Relaxed structures: PtSi on CdS(10-10)

The contact is strained to fit the semiconductor's face, in one or more orientations, and the learned potential PET-MAD chose the terminations. DFT then relaxed each cell, with the semiconductor's middle held.

A periodic cell with two interfaces (Cd28Pt24S28Si24), relaxed in r2SCAN:
104
Lattice="0 6.7775 0 -8.3407 0 0 -1.6205 -1.7021 38.2951" pbc="T T T"
S -8.341 0.837 0.602
S -4.17 0.837 0.602
Cd -8.341 3.392 0.602
Cd -4.17 3.392 0.602
Cd -8.341 0.003 3.01
Cd -4.17 0.003 3.01
S -8.341 4.226 3.01
S -4.17 4.226 3.01
S -6.255 0.837 4.214
S -2.085 0.837 4.214
Cd -6.255 3.392 4.214
Cd -2.085 3.392 4.214
Cd -6.236 0.029 6.625
S -2.062 4.248 6.607
S -6.225 4.257 6.578
Cd -2.069 0.034 6.657
Cd -8.298 3.389 7.744
Cd -4.161 3.406 7.775
S -8.299 0.845 7.872
S -4.175 0.855 7.879
S -8.207 4.251 10.118
S -4.147 4.262 10.152
Cd -8.232 0.019 10.307
Cd -4.144 0.044 10.312
Cd -1.976 3.492 11.296
S -2.001 0.872 11.356
Cd -6.194 3.852 11.614
S -6.222 0.497 11.924
Pt -2.344 0.442 13.788
Pt -6.312 2.241 13.825
Pt -6.339 5.583 13.83
Si -3.882 2.272 13.934
Pt -2.187 3.967 13.948
Si -3.96 5.527 13.934
Si -8.762 2.292 14.307
Si -8.742 5.588 14.36
Si -6.774 0.531 15.42
Si -6.77 3.904 15.425
Si -3.213 0.5 15.998
Si -3.22 3.917 16.097
Pt -0.766 0.573 16.214
Pt -4.931 2.194 16.304
Pt -0.741 3.922 16.334
Pt -4.955 5.606 16.324
Pt -6.723 0.52 17.882
Pt -2.546 2.227 17.873
Pt -6.713 3.908 17.893
Pt -2.54 5.632 17.88
Si -8.454 2.212 18.084
Si -8.458 5.625 18.057
Si -4.94 2.218 18.706
Si -4.944 5.627 18.727
Si -2.902 0.542 19.588
Si -2.899 3.916 19.579
Si -7.724 0.541 20.235
Si -7.732 3.908 20.222
Pt -5.303 0.553 20.437
Pt -1.119 2.215 20.424
Pt -5.299 3.92 20.408
Pt -1.133 5.606 20.403
Pt -2.888 0.523 21.985
Pt -2.92 3.887 21.988
Pt -7.107 5.609 21.965
Pt -7.081 2.279 22.089
Si -4.628 5.608 22.202
Si -4.634 2.199 22.3
Si -1.073 2.228 22.883
Si -1.079 5.6 22.871
Si -7.443 0.508 23.945
Si -7.426 3.99 23.995
Si -3.895 0.452 24.366
Si -3.96 3.974 24.367
Pt -5.661 5.66 24.351
Pt -1.512 0.5 24.467
Pt -5.506 2.154 24.507
Pt -1.532 3.94 24.476
S -1.634 2.189 26.374
Cd -1.67 5.548 26.686
S -5.858 2.565 26.944
Cd -5.89 5.187 27.001
Cd -7.967 1.711 27.991
Cd -3.715 1.739 27.985
S -3.717 -0.82 28.146
S -7.997 -0.835 28.182
S -7.91 2.535 30.426
S -3.694 2.547 30.419
Cd -3.708 5.097 30.521
Cd -7.912 5.079 30.555
Cd -5.799 1.723 31.638
S -5.807 -0.84 31.69
S -1.645 -0.831 31.719
Cd -1.633 1.718 31.67
S -5.791 2.524 34.081
S -1.62 2.524 34.081
Cd -5.791 5.079 34.081
Cd -1.62 5.079 34.081
S -7.876 -0.865 35.285
S -3.706 -0.865 35.285
Cd -7.876 1.69 35.285
Cd -3.706 1.69 35.285
S -7.876 2.524 37.693
S -3.706 2.524 37.693
Cd -7.876 5.079 37.693
Cd -3.706 5.079 37.693

A periodic cell with two interfaces (Cd42Pt40S43Si38), relaxed in r2SCAN:
163
Lattice="0 6.7775 0 -12.511 0 0 1.2821 1.6793 39.3943" pbc="T T T"
S -8.341 0.837 0.602
S -4.17 0.837 0.602
S 0 0.837 0.602
Cd -8.341 3.392 0.602
Cd -4.17 3.392 0.602
Cd 0 3.392 0.602
S -8.341 4.226 3.01
S -4.17 4.226 3.01
S 0 4.226 3.01
Cd -8.341 6.781 3.01
Cd -4.17 6.781 3.01
Cd 0 6.781 3.01
S -10.426 0.837 4.214
S -6.255 0.837 4.214
S -2.085 0.837 4.214
Cd -10.426 3.392 4.214
Cd -6.255 3.392 4.214
Cd -2.085 3.392 4.214
S -6.249 4.203 6.609
Cd -10.495 6.727 6.589
Cd -6.18 6.744 6.597
Cd -2.069 6.721 6.582
S -10.469 4.179 6.687
S -2.073 4.172 6.672
S -8.35 0.836 7.569
S -4.103 0.786 7.799
Cd -4.203 3.321 7.838
Cd -8.324 3.356 7.837
S -0.035 0.778 7.861
Cd -0.025 3.311 7.912
Cd -8.328 6.669 9.911
S -8.107 4.227 10.223
S -4.344 4.219 10.202
Cd -3.993 6.688 10.223
Cd -0.034 6.805 10.299
S 0.167 4.254 10.49
S -6.242 1.114 10.674
S -10.311 1.142 10.876
S -2.054 0.678 11.621
Cd -9.888 3.814 11.912
Cd -3.075 3.035 11.953
Cd -6.21 4.099 12.087
Si -0.117 4.238 12.69
Si -6.338 0.908 12.773
Si -10.294 0.745 12.991
Pt -10.993 5.477 13.895
Pt -2.149 0.827 14.098
Pt -4.823 2.143 14.072
Pt -11.493 2.56 14.128
Pt -8.201 7.14 14.051
Pt -1.814 3.717 14.175
Pt -8.286 4.284 14.23
Pt -5.392 5.963 14.166
Si -3.109 5.583 14.704
Si 0.076 7.231 14.712
Si -9.237 2.3 14.953
Si -6.115 3.891 14.957
Si -3.04 2.291 15.804
Si 0.052 3.988 15.821
Si -6.192 7.43 15.837
Si -9.344 5.693 15.861
Pt -11.647 6.026 16.729
Pt -2.192 4.339 16.841
Pt -8.442 0.927 16.858
Pt -11.157 2.115 16.917
Pt -5.304 2.639 16.861
Pt -4.904 5.517 16.916
Pt -1.815 7.2 16.861
Pt -8.045 3.798 16.983
Si -0.899 2.397 17.826
Si -10.302 4.121 17.83
Si -7.132 5.798 17.864
Si -4.005 7.499 17.852
Si -0.889 5.813 18.63
Si -10.276 7.469 18.646
Si -7.126 2.392 18.705
Si -4.003 4.114 18.671
Pt -4.848 2.087 19.647
Pt -1.742 3.79 19.617
Pt -11.138 5.462 19.612
Pt -8.003 7.153 19.646
Pt -2.192 0.944 19.734
Pt -11.598 2.606 19.718
Pt -5.335 6.007 19.728
Pt -8.481 4.294 19.762
Si -9.342 2.274 20.702
Si -6.197 3.994 20.7
Si -3.042 5.71 20.7
Si 0.056 7.358 20.704
Si 0.069 3.95 21.533
Si -9.324 5.647 21.535
Si -6.181 7.411 21.517
Si -3.009 2.292 21.556
Pt -2.121 4.302 22.436
Pt -8.454 7.667 22.438
Pt -11.195 2.025 22.508
Pt -5.244 2.637 22.452
Pt -4.822 5.517 22.498
Pt -11.551 5.954 22.458
Pt -8 3.738 22.573
Pt -1.717 7.169 22.564
Si -10.309 4.063 23.513
Si -7.11 5.737 23.477
Si -4.031 7.555 23.596
Si -0.856 2.389 23.714
Si -4.173 4.154 24.407
Si -10.367 7.434 24.45
Si -7.4 2.349 24.488
Si -1.008 5.861 24.565
Pt -8.129 6.987 25.15
Pt -11.313 5.453 25.219
Pt -5.196 2.256 25.295
Pt -11.338 2.62 25.26
Pt -2.045 3.846 25.273
Pt -5.303 6.069 25.269
Pt -2.251 7.768 25.288
Pt -8.725 4.054 25.478
Si -6.509 4.259 26.291
Si -3.092 5.773 26.32
Si -9.778 2.683 27.087
Cd -0.138 1.415 27.25
S -8.641 7.652 27.394
Cd -3.204 2.362 27.491
Cd -6.049 7.471 27.534
S -11.612 5.903 27.575
S -6.852 4.974 28.337
S -3.006 5.88 28.46
Cd -9.394 5.551 28.914
Cd -0.719 4.819 29.132
S -10.144 3.092 29.184
S -4.969 2.064 29.347
S -1.263 2.414 29.253
Cd -4.788 4.545 29.675
Cd -9.21 1.833 31.346
S -9.135 6.05 31.441
S -0.726 5.831 31.521
Cd -0.774 1.594 31.576
Cd -4.959 1.483 31.772
S -4.931 5.734 31.86
S -7.137 2.482 32.726
Cd -11.146 5.108 32.738
S -2.854 2.445 32.808
S -11.232 2.542 32.769
Cd -7.179 5.037 32.772
Cd -2.713 4.979 32.834
Cd -11.229 1.682 35.181
Cd -7.059 1.682 35.181
Cd -2.888 1.682 35.181
S -11.229 5.905 35.181
S -7.059 5.905 35.181
S -2.888 5.905 35.181
S -9.144 2.517 36.385
S -4.973 2.517 36.385
S -0.803 2.517 36.385
Cd -9.144 5.071 36.385
Cd -4.973 5.071 36.385
Cd -0.803 5.071 36.385
Cd -9.144 1.682 38.792
Cd -4.973 1.682 38.792
Cd -0.803 1.682 38.792
S -9.144 5.905 38.792
S -4.973 5.905 38.792
S -0.803 5.905 38.792

A periodic cell with two interfaces (Cd42Pt40S42Si38), relaxed in r2SCAN:
162
Lattice="0 6.7775 0 -12.511 0 0 5.4736 1.6945 39.3636" pbc="T T T"
S -8.341 0.837 0.602
S -4.17 0.837 0.602
S 0 0.837 0.602
Cd -8.341 3.392 0.602
Cd -4.17 3.392 0.602
Cd 0 3.392 0.602
S -8.341 4.226 3.01
S -4.17 4.226 3.01
S 0 4.226 3.01
Cd -8.341 6.781 3.01
Cd -4.17 6.781 3.01
Cd 0 6.781 3.01
S -10.426 0.837 4.214
S -6.256 0.837 4.214
S -2.085 0.837 4.214
Cd -10.426 3.392 4.214
Cd -6.256 3.392 4.214
Cd -2.085 3.392 4.214
S -10.404 4.231 6.597
Cd -6.284 6.745 6.599
Cd -10.33 6.775 6.612
Cd -2.131 6.756 6.617
S -6.229 4.187 6.678
S -2.125 4.196 6.701
S 0.021 0.874 7.608
Cd -8.362 3.361 7.85
Cd 0.038 3.403 7.841
S -8.288 0.819 7.875
S -4.223 0.767 7.865
Cd -4.184 3.298 7.908
Cd 0.129 6.766 9.972
S -8.524 4.292 10.193
S 0.283 4.303 10.219
Cd -4.245 6.727 10.292
Cd -8.204 6.762 10.347
S -4.049 4.216 10.671
S -2.01 1.125 10.753
S -10.401 1.175 10.986
S -6.185 0.797 11.656
Cd -1.55 3.887 11.819
Cd -7.175 3.143 11.912
Cd -10.395 4.091 12.155
Si -2.115 0.794 12.859
Si -4.271 4.165 12.928
Si -10.341 0.804 13.108
Pt -2.652 5.617 13.97
Pt -6.431 0.72 14.105
Pt -8.913 2.54 14.131
Pt -2.706 2.686 14.081
Pt -9.012 5.817 14.057
Pt -0.091 0.775 14.236
Pt -0.097 4.146 14.233
Pt -6.327 4.179 14.217
Si -4.949 2.379 14.89
Si -4.879 5.932 14.864
Si 1.356 2.502 14.957
Si 1.325 5.809 14.975
Si -8.199 0.756 15.686
Si -1.916 0.818 15.78
Si -8.147 4.207 15.814
Si -1.874 4.2 15.902
Pt -3.356 5.945 16.819
Pt -5.818 0.814 16.872
Pt -9.598 2.465 16.897
Pt -3.364 2.471 16.865
Pt -9.634 5.899 16.902
Pt 0.428 0.821 16.988
Pt -5.809 4.205 16.975
Pt 0.456 4.191 16.992
Si -7.236 2.493 17.861
Si -1.006 2.501 17.912
Si -7.253 5.897 17.862
Si -1.005 5.89 17.892
Si -4.094 4.202 18.659
Si 2.164 4.184 18.688
Si -4.13 7.569 18.66
Si 2.149 7.573 18.686
Pt -8.876 2.488 19.64
Pt -2.661 2.49 19.665
Pt -8.878 5.881 19.671
Pt -2.643 5.884 19.683
Pt -6.466 7.573 19.714
Pt -6.454 4.186 19.758
Pt -0.238 4.192 19.755
Pt -0.228 7.568 19.751
Si 1.232 2.497 20.718
Si -4.98 5.89 20.746
Si 1.26 5.875 20.724
Si -5.019 2.489 20.753
Si -8.114 4.184 21.508
Si -1.868 4.203 21.544
Si -8.101 7.571 21.508
Si -1.868 7.578 21.549
Pt -3.306 2.51 22.437
Pt 2.943 2.482 22.406
Pt 2.97 5.883 22.432
Pt 0.513 4.205 22.516
Pt -3.291 5.896 22.532
Pt -5.748 7.542 22.548
Pt 0.495 7.548 22.497
Pt -5.755 4.245 22.582
Si -7.24 2.5 23.499
Si -0.968 2.514 23.59
Si -7.198 5.893 23.633
Si -0.916 5.849 23.719
Si 2.043 7.589 24.432
Si 2.067 4.118 24.453
Si -4.24 4.247 24.535
Si -4.165 7.472 24.519
Pt 3.494 2.449 25.168
Pt -2.787 2.499 25.187
Pt 3.484 5.865 25.179
Pt -2.686 5.809 25.298
Pt -0.2 7.629 25.269
Pt -6.41 7.781 25.329
Pt -6.467 3.937 25.43
Pt -0.114 4.128 25.351
Si 1.222 5.895 26.294
Si -4.845 2.478 26.473
Si -7.002 5.892 26.548
Cd 1.273 2.406 27.239
Cd -1.958 1.458 27.49
Cd -7.564 2.205 27.583
S -2.938 5.89 27.742
S 1.275 6.276 28.413
S -5.075 2.534 28.734
S -7.11 6.211 28.654
Cd -0.916 5.067 29.033
Cd -4.875 5.041 29.105
S -0.597 2.6 29.197
S 3.103 2.617 29.166
Cd 3.255 5.078 29.412
Cd -4.936 1.614 31.444
Cd -0.762 1.663 31.534
Cd 3.354 1.708 31.538
S -4.895 5.861 31.522
S -0.834 5.903 31.501
S 3.368 5.96 31.775
S -6.993 2.503 32.666
S -2.897 2.494 32.691
S 1.283 2.538 32.772
Cd -2.835 5.047 32.771
Cd -6.989 5.06 32.752
Cd 1.207 5.078 32.758
Cd -7.037 1.698 35.15
Cd -2.867 1.698 35.15
Cd 1.303 1.698 35.15
S -7.037 5.921 35.15
S -2.867 5.921 35.15
S 1.303 5.921 35.15
S -4.952 2.532 36.354
S -0.782 2.532 36.354
S 3.388 2.532 36.354
Cd -4.952 5.086 36.354
Cd -0.782 5.086 36.354
Cd 3.388 5.086 36.354
Cd -4.952 1.698 38.762
Cd -0.782 1.698 38.762
Cd 3.388 1.698 38.762
S -4.952 5.921 38.762
S -0.782 5.921 38.762
S 3.388 5.921 38.762

A periodic cell with two interfaces (Cd45Pt40S45Si37), relaxed in r2SCAN:
167
Lattice="0 6.7775 0 -12.511 0 0 2.6377 1.0757 41.6504" pbc="T T T"
S -8.341 0.837 0.602
S -4.17 0.837 0.602
S 0 0.837 0.602
Cd -8.341 3.392 0.602
Cd -4.17 3.392 0.602
Cd 0 3.392 0.602
S -8.341 4.226 3.01
S -4.17 4.226 3.01
S 0 4.226 3.01
Cd -8.341 6.781 3.01
Cd -4.17 6.781 3.01
Cd 0 6.781 3.01
S -10.426 0.837 4.214
S -6.255 0.837 4.214
S -2.085 0.837 4.214
Cd -10.426 3.392 4.214
Cd -6.255 3.392 4.214
Cd -2.085 3.392 4.214
S -10.386 4.175 6.649
S -6.279 4.234 6.599
S -2.142 4.221 6.611
Cd -10.359 6.716 6.587
Cd -6.222 6.793 6.644
Cd -2.191 6.773 6.613
S -0.002 0.832 7.606
S -8.33 0.804 7.84
Cd -4.226 3.365 7.811
Cd -0.03 3.376 7.753
Cd -8.286 3.367 7.914
S -4.184 0.825 7.955
Cd -0.108 6.687 9.912
S -0.12 4.166 10.165
S -4.356 4.294 10.183
Cd -8.237 6.624 10.206
S -8.243 4.108 10.334
Cd -4.166 6.802 10.47
S -10.508 0.714 11.197
S -1.941 0.916 11.321
Cd -10.512 3.377 11.393
Cd -2.275 3.482 11.38
S -6.321 0.95 11.475
Cd -6.109 3.55 11.951
Si -11.19 6.495 13.026
Pt -0.854 0.632 13.553
Pt -7.287 0.73 13.642
Pt -3.677 4.217 13.709
Pt -10.124 4.469 13.791
Si -7.904 5.252 13.952
Si -1.642 5.267 14.064
Si -8.76 2.545 14.233
Si -2.403 2.403 14.354
Pt -6.418 3.472 14.828
Pt -0.219 3.476 15.029
Pt -3.318 6.905 15.043
Pt -9.671 6.984 15.018
Si -5.589 1.054 15.217
Si 0.594 1.106 15.356
Si -4.801 5.099 15.692
Si -11.039 5.107 15.907
Pt -10.198 2.648 16.349
Pt -7.087 6.078 16.259
Pt -3.998 2.557 16.384
Pt -0.808 6.031 16.399
Si -7.822 3.477 16.832
Si -1.676 3.443 16.891
Si -2.585 0.737 17.297
Si -8.797 0.79 17.278
Pt -3.325 5.025 17.733
Pt -0.231 1.675 17.835
Pt -9.533 4.959 17.845
Pt -6.451 1.662 17.857
Si -5.701 5.921 18.273
Si 0.567 5.894 18.373
Si -10.996 3.153 18.684
Si -4.751 3.217 18.67
Pt -10.234 0.58 19.284
Pt -3.991 0.555 19.317
Pt -7.078 4.131 19.258
Pt -0.86 4.108 19.27
Si -7.863 1.515 19.803
Si -1.636 1.49 19.815
Si -2.6 5.539 20.241
Si -8.8 5.584 20.214
Pt -3.315 3.058 20.626
Pt -9.574 3.027 20.657
Pt -6.438 6.513 20.765
Pt -0.194 6.478 20.766
Si 0.584 3.911 21.229
Si -5.673 3.979 21.272
Si -11.011 1.241 21.646
Si -4.743 1.264 21.646
Pt -0.869 2.118 22.146
Pt -7.122 2.189 22.125
Pt -10.215 5.416 22.192
Pt -3.969 5.349 22.292
Si -7.87 6.403 22.744
Si -1.618 6.41 22.789
Si -8.767 3.68 23.108
Si -2.535 3.541 23.151
Pt -0.189 4.529 23.504
Pt -3.393 1.079 23.594
Pt -9.632 1.169 23.619
Pt -6.447 4.507 23.668
Si 0.543 2.022 24.246
Si -5.701 2.058 24.231
Si 1.411 6.124 24.571
Si -4.881 6.149 24.663
Pt -10.266 3.689 24.947
Pt -7.096 7.017 24.929
Pt -0.755 6.942 24.966
Pt -3.891 3.464 25.117
Si -1.557 4.43 25.562
Si -7.933 4.645 25.703
Si -8.791 1.924 26.039
Pt -3.167 6.15 26.202
Pt -9.467 6.304 26.219
Pt -6.662 2.85 26.335
Pt -0.048 2.808 26.46
Si -3.415 1.637 26.802
S -10.391 1.456 27.571
Cd -5.139 4.925 27.612
Cd 1.629 4.537 27.716
S -5.106 2.177 28.092
S -1.745 2.355 28.082
Cd -1.823 5.062 28.238
S -9.962 5.185 30.049
Cd -9.887 0.967 30.072
S -5.714 5.308 30.129
Cd -5.652 1.034 30.311
Cd -1.55 1.226 30.416
S -1.513 5.468 30.637
Cd -7.822 4.412 31.244
S -7.842 1.857 31.297
S 0.653 1.922 31.423
Cd -3.737 4.528 31.513
S -3.655 1.986 31.574
Cd 0.658 4.465 31.557
Cd -7.811 1.043 33.742
S -7.805 5.262 33.685
Cd 0.581 1.081 33.838
Cd -3.635 1.086 33.947
S -3.664 5.321 33.92
S 0.582 5.311 33.921
S -9.838 1.905 35.02
S -5.779 1.909 35.025
S -1.504 1.92 35.035
Cd -9.812 4.457 35.046
Cd -5.781 4.464 35.037
Cd -1.547 4.468 35.042
Cd -9.873 1.079 37.437
Cd -5.703 1.079 37.437
Cd -1.533 1.079 37.437
S -9.873 5.302 37.437
S -5.703 5.302 37.437
S -1.533 5.302 37.437
S -7.788 1.913 38.641
S -3.618 1.913 38.641
S 0.553 1.913 38.641
Cd -7.788 4.468 38.641
Cd -3.618 4.468 38.641
Cd 0.553 4.468 38.641
Cd -7.788 1.079 41.049
Cd -3.618 1.079 41.049
Cd 0.553 1.079 41.049
S -7.788 5.302 41.049
S -3.618 5.302 41.049
S 0.553 5.302 41.049
